Relaxed structures from a DFT study of these cases:
- pseudomorphic Zn on Cu(110)
- Zn (P63/mmc)

They can include metastable forms and reference structures, such as a clean host or a free molecule. Learned potentials proposed many of the starting structures, and made any amorphous part.

Whole layers (Cu11Zn), relaxed in r2SCAN+rVV10 with the first 3 atoms held:
12
Lattice="2.5177 0 0 0 3.5606 0 0 0 34.6" pbc="T T F"
Cu 0 0 2
Cu 1.259 1.78 3.259
Cu 0 0 4.518
Cu 1.259 1.78 5.775
Cu 0 0 7.041
Cu 1.259 1.78 8.293
Cu 0 0 9.566
Cu 1.259 1.78 10.807
Cu 0 0 12.094
Cu 1.259 1.78 13.309
Cu 0 0 14.648
Zn 1.259 1.78 15.86

Whole layers (Cu11Zn), relaxed in PBEsol with the first 3 atoms held:
12
Lattice="2.52 0 0 0 3.5638 0 0 0 34.6311" pbc="T T F"
Cu 0 0 2.002
Cu 1.26 1.782 3.262
Cu 0 0 4.522
Cu 1.26 1.782 5.778
Cu 0 0 7.046
Cu 1.26 1.782 8.298
Cu 0 0 9.572
Cu 1.26 1.782 10.814
Cu 0 0 12.101
Cu 1.26 1.782 13.316
Cu 0 0 14.652
Zn 1.26 1.782 15.865

Whole layers (Cu11Zn), relaxed in rev-vdW-DF2 with the first 3 atoms held:
12
Lattice="2.5511 0 0 0 3.6078 0 0 0 35.0588" pbc="T T F"
Cu 0 0 2.026
Cu 1.276 1.804 3.302
Cu 0 0 4.578
Cu 1.276 1.804 5.85
Cu 0 0 7.134
Cu 1.276 1.804 8.4
Cu 0 0 9.691
Cu 1.276 1.804 10.947
Cu 0 0 12.251
Cu 1.276 1.804 13.481
Cu 0 0 14.833
Zn 1.276 1.804 16.087

Whole layers (Cu11Zn), relaxed in RPBE with the first 3 atoms held:
12
Lattice="2.5973 0 0 0 3.6731 0 0 0 35.6934" pbc="T T F"
Cu 0 0 2.063
Cu 1.299 1.837 3.362
Cu 0 0 4.661
Cu 1.299 1.837 5.956
Cu 0 0 7.263
Cu 1.298 1.837 8.553
Cu 0 0 9.868
Cu 1.298 1.837 11.146
Cu 2.597 0 12.475
Cu 1.298 1.837 13.725
Cu 2.597 0 15.107
Zn 1.298 1.837 16.372

Whole layers (Cu11Zn2), relaxed in PBEsol with the first 3 atoms held:
13
Lattice="2.52 0 0 0 3.5638 0 0 0 34.6311" pbc="T T F"
Cu 0 0 2.002
Cu 1.26 1.782 3.262
Cu 0 0 4.522
Cu 1.26 1.782 5.779
Cu 0 0 7.046
Cu 1.26 1.782 8.299
Cu 2.52 0 9.572
Cu 1.259 1.782 10.825
Cu 2.519 0 12.095
Cu 1.259 1.782 13.353
Cu 2.519 0 14.619
Zn 1.259 1.782 15.97
Zn 2.519 0 17.453

Whole layers (Cu11Zn2), relaxed in rev-vdW-DF2 with the first 3 atoms held:
13
Lattice="2.5511 0 0 0 3.6078 0 0 0 35.0588" pbc="T T F"
Cu 0 0 2.026
Cu 1.276 1.804 3.302
Cu 0 0 4.578
Cu 1.276 1.804 5.851
Cu 0 0 7.135
Cu 1.275 1.804 8.403
Cu 2.551 0 9.693
Cu 1.275 1.804 10.96
Cu 2.55 0 12.248
Cu 1.275 1.804 13.518
Cu 2.55 0 14.806
Zn 1.275 1.804 16.177
Zn 0.001 0 17.779

Whole layers (Cu11Zn2), relaxed in RPBE with the first 3 atoms held:
13
Lattice="2.5973 0 0 0 3.6731 0 0 0 35.6934" pbc="T T F"
Cu 0 0 2.063
Cu 1.299 1.837 3.362
Cu 0 0 4.661
Cu 1.299 1.837 5.957
Cu 0 0 7.264
Cu 1.299 1.837 8.556
Cu 0 0 9.869
Cu 1.299 1.837 11.159
Cu 0 0 12.471
Cu 1.299 1.837 13.764
Cu 0 0 15.073
Zn 1.299 1.837 16.471
Zn 0.001 0 18.106

Whole layers (Cu11Zn2), relaxed in r2SCAN+rVV10 with the first 3 atoms held:
13
Lattice="2.5177 0 0 0 3.5606 0 0 0 34.6" pbc="T T F"
Cu 0 0 2
Cu 1.259 1.78 3.259
Cu 0 0 4.518
Cu 1.259 1.78 5.774
Cu 0 0 7.039
Cu 1.259 1.78 8.291
Cu 0 0 9.562
Cu 1.259 1.78 10.812
Cu 0 0 12.083
Cu 1.259 1.78 13.325
Cu 0 0 14.618
Zn 1.259 1.78 15.899
Zn 1.259 0 17.818

Whole layers (Cu11Zn2), relaxed in r2SCAN+rVV10 with the first 3 atoms held:
13
Lattice="2.5177 0 0 0 3.5606 0 0 0 34.6" pbc="T T F"
Cu 0 0 2
Cu 1.259 1.78 3.259
Cu 0 0 4.518
Cu 1.259 1.78 5.776
Cu 0 0 7.043
Cu 1.259 1.78 8.295
Cu 0 0 9.566
Cu 1.259 1.78 10.821
Cu 0 0 12.076
Cu 1.259 1.78 13.366
Cu 0 0 14.542
Zn 0 1.78 16.173
Zn 1.259 0 17.503

Whole layers (Cu11Zn2), relaxed in r2SCAN+rVV10 with the first 3 atoms held:
13
Lattice="2.5177 0 0 0 3.5606 0 0 0 34.6" pbc="T T F"
Cu 0 0 2
Cu 1.259 1.78 3.259
Cu 0 0 4.518
Cu 1.259 1.78 5.775
Cu 0 0 7.04
Cu 1.259 1.78 8.292
Cu 0 0 9.561
Cu 1.259 1.78 10.815
Cu 0 0 12.072
Cu 1.259 1.78 13.355
Cu 0 0 14.54
Zn 0 1.78 16.149
Zn 0 0 18.016

Whole layers (Cu11Zn2), relaxed in r2SCAN+rVV10 with the first 3 atoms held:
13
Lattice="2.5177 0 0 0 3.5606 0 0 0 34.6" pbc="T T F"
Cu 0 0 2
Cu 1.259 1.78 3.259
Cu 0 0 4.518
Cu 1.258 1.78 5.776
Cu 2.516 0 7.042
Cu 1.256 1.78 8.294
Cu 2.513 0 9.566
Cu 1.253 1.78 10.818
Cu 2.511 0 12.088
Cu 1.252 1.78 13.346
Cu 2.511 0 14.611
Zn 1.252 1.78 15.964
Zn 2.51 0 17.438

Whole layers (Cu11Zn3), relaxed in PBEsol with the first 3 atoms held:
14
Lattice="2.52 0 0 0 3.5638 0 0 0 34.6311" pbc="T T F"
Cu 0 0 2.002
Cu 1.26 1.782 3.262
Cu 0 0 4.522
Cu 1.259 1.782 5.779
Cu 2.518 0 7.043
Cu 1.257 1.782 8.3
Cu 2.517 0 9.562
Cu 1.256 1.782 10.822
Cu 2.515 0 12.081
Cu 1.254 1.782 13.343
Cu 2.513 0 14.61
Zn 1.253 1.782 15.929
Zn 2.512 0 17.479
Zn 1.252 1.782 18.971

Whole layers (Cu11Zn3), relaxed in rev-vdW-DF2 with the first 3 atoms held:
14
Lattice="2.5511 0 0 0 3.6078 0 0 0 35.0588" pbc="T T F"
Cu 0 0 2.026
Cu 1.276 1.804 3.302
Cu 0 0 4.578
Cu 1.277 1.804 5.852
Cu 0.004 0 7.132
Cu 1.282 1.804 8.404
Cu 0.008 0 9.684
Cu 1.286 1.804 10.959
Cu 0.012 0 12.236
Cu 1.288 1.804 13.512
Cu 0.014 0 14.795
Zn 1.29 1.804 16.141
Zn 0.014 0 17.731
Zn 1.288 1.804 19.323

Whole layers (Cu11Zn3), relaxed in RPBE with the first 3 atoms held:
14
Lattice="2.5973 0 0 0 3.6731 0 0 0 35.6934" pbc="T T F"
Cu 0 0 2.063
Cu 1.299 1.837 3.362
Cu 0 0 4.661
Cu 1.299 1.837 5.958
Cu 0 0 7.261
Cu 1.299 1.837 8.556
Cu 0.001 0 9.859
Cu 1.3 1.837 11.157
Cu 0.001 0 12.456
Cu 1.3 1.837 13.756
Cu 0.001 0 15.059
Zn 1.299 1.837 16.431
Zn 2.596 0 18.055
Zn 1.295 1.837 19.672

Whole layers (Cu11Zn3), relaxed in r2SCAN+rVV10 with the first 3 atoms held:
14
Lattice="2.5177 0 0 0 3.5606 0 0 0 34.6" pbc="T T F"
Cu 0 0 2
Cu 1.259 1.78 3.259
Cu 0 0 4.518
Cu 1.259 1.78 5.776
Cu 0 0 7.04
Cu 1.259 1.78 8.294
Cu 0 0 9.562
Cu 1.259 1.78 10.815
Cu 0 0 12.082
Cu 1.259 1.78 13.332
Cu 0 0 14.618
Zn 1.259 1.78 15.889
Zn 1.259 0 17.713
Zn 1.259 1.78 19.631

Whole layers (Cu11Zn3), relaxed in r2SCAN+rVV10 with the first 3 atoms held:
14
Lattice="2.5177 0 0 0 3.5606 0 0 0 34.6" pbc="T T F"
Cu 0 0 2
Cu 1.259 1.78 3.259
Cu 0 0 4.518
Cu 1.259 1.78 5.776
Cu 0 0 7.043
Cu 1.259 1.78 8.297
Cu 0 0 9.563
Cu 1.259 1.78 10.821
Cu 0 0 12.072
Cu 1.259 1.78 13.369
Cu 0 0 14.537
Zn 0 1.78 16.15
Zn 1.259 0 17.52
Zn 1.259 1.78 19.47

Whole layers (Cu11Zn3), relaxed in r2SCAN+rVV10 with the first 3 atoms held:
14
Lattice="2.5177 0 0 0 3.5606 0 0 0 34.6" pbc="T T F"
Cu 0 0 2
Cu 1.259 1.78 3.259
Cu 0 0 4.518
Cu 1.259 1.78 5.776
Cu 0 0 7.041
Cu 1.259 1.78 8.297
Cu 0 0 9.56
Cu 1.259 1.78 10.821
Cu 0 0 12.068
Cu 1.259 1.78 13.369
Cu 0 0 14.534
Zn 0 1.78 16.142
Zn 0 0 17.979
Zn 1.259 1.78 19.361

Whole layers (Cu11Zn3), relaxed in r2SCAN+rVV10 with the first 3 atoms held:
14
Lattice="2.5177 0 0 0 3.5606 0 0 0 34.6" pbc="T T F"
Cu 0 0 2
Cu 1.259 1.78 3.259
Cu 0 0 4.518
Cu 1.26 1.78 5.776
Cu 0.002 0 7.039
Cu 1.262 1.78 8.295
Cu 0.004 0 9.556
Cu 1.264 1.78 10.816
Cu 0.007 0 12.074
Cu 1.267 1.78 13.335
Cu 0.01 0 14.601
Zn 1.271 1.78 15.92
Zn 0.013 0 17.468
Zn 1.272 1.78 18.96

Whole layers (Cu11Zn), relaxed in r2SCAN+rVV10 with the first 3 atoms held:
12
Lattice="2.5177 0 0 0 3.5606 0 0 0 34.6" pbc="T T F"
Cu 0 0 2
Cu 1.259 1.78 3.259
Cu 0 0 4.518
Cu 1.259 1.78 5.776
Cu 0 0 7.04
Cu 1.259 1.78 8.295
Cu 0 0 9.565
Cu 1.259 1.78 10.811
Cu 0 0 12.091
Cu 1.259 1.78 13.323
Zn 0 0 14.711
Cu 1.259 1.78 15.867

Whole layers (Cu11Zn), relaxed in PBEsol with the first 3 atoms held:
12
Lattice="2.52 0 0 0 3.5638 0 0 0 34.6311" pbc="T T F"
Cu 0 0 2.002
Cu 1.26 1.782 3.262
Cu 0 0 4.522
Cu 1.26 1.782 5.778
Cu 0 0 7.044
Cu 1.26 1.782 8.298
Cu 0 0 9.569
Cu 1.26 1.782 10.815
Cu 0 0 12.095
Cu 1.26 1.782 13.326
Zn 0 0 14.715
Cu 1.26 1.782 15.867

Whole layers (Cu11Zn), relaxed in rev-vdW-DF2 with the first 3 atoms held:
12
Lattice="2.5511 0 0 0 3.6078 0 0 0 35.0588" pbc="T T F"
Cu 0 0 2.026
Cu 1.276 1.804 3.302
Cu 0 0 4.578
Cu 1.276 1.804 5.851
Cu 0 0 7.132
Cu 1.276 1.804 8.402
Cu 0 0 9.689
Cu 1.276 1.804 10.95
Cu 0 0 12.247
Cu 1.276 1.804 13.49
Zn 0 0 14.906
Cu 1.276 1.804 16.078

Whole layers (Cu11Zn), relaxed in RPBE with the first 3 atoms held:
12
Lattice="2.5973 0 0 0 3.6731 0 0 0 35.6934" pbc="T T F"
Cu 0 0 2.063
Cu 1.299 1.837 3.362
Cu 0 0 4.661
Cu 1.299 1.837 5.957
Cu 0 0 7.262
Cu 1.299 1.837 8.554
Cu 0 0 9.865
Cu 1.299 1.837 11.149
Cu 0 0 12.469
Cu 1.299 1.837 13.733
Zn 0 0 15.177
Cu 1.299 1.837 16.361
